Relaxed surfaces of BeSbAs (P41212)

Miller indices refer to the conventional cell with roughly a = 5.3 Å, c = 19.3 Å. A slab's termination, or an adsorbate's site, needn't be the most stable one. Unless it was free, the lattice is the bulk crystal's, which may come from another functional.

A (001) slab (8 As, 8 Be and 8 Sb atoms), relaxed in r2SCAN:
24
Lattice="5.3656 0 0 0 5.3656 0 0 0 31.6995" pbc="T T F"
Sb 4.406 3.631 6.962
Be 0.673 2.005 7.807
As 5.282 0.096 8.632
As 2.653 2.527 8.65
Be 3.588 0.875 9.882
Sb 1.857 4.5 10.167
Sb 4.554 1.797 11.937
Be 0.928 3.525 12.214
As 2.556 2.563 13.446
As 0.196 5.246 13.454
Be 1.827 0.843 14.685
Sb 3.565 4.477 14.963
Sb 0.889 1.801 16.736
Be 4.523 3.539 17.014
As 0.119 5.169 18.246
As 2.803 2.809 18.254
Be 1.84 4.438 19.485
Sb 3.568 0.812 19.763
Sb 0.865 3.508 21.533
Be 4.49 1.778 21.818
As 2.838 2.713 23.049
As 5.269 0.084 23.068
Be 3.36 4.693 23.892
Sb 1.735 0.959 24.737
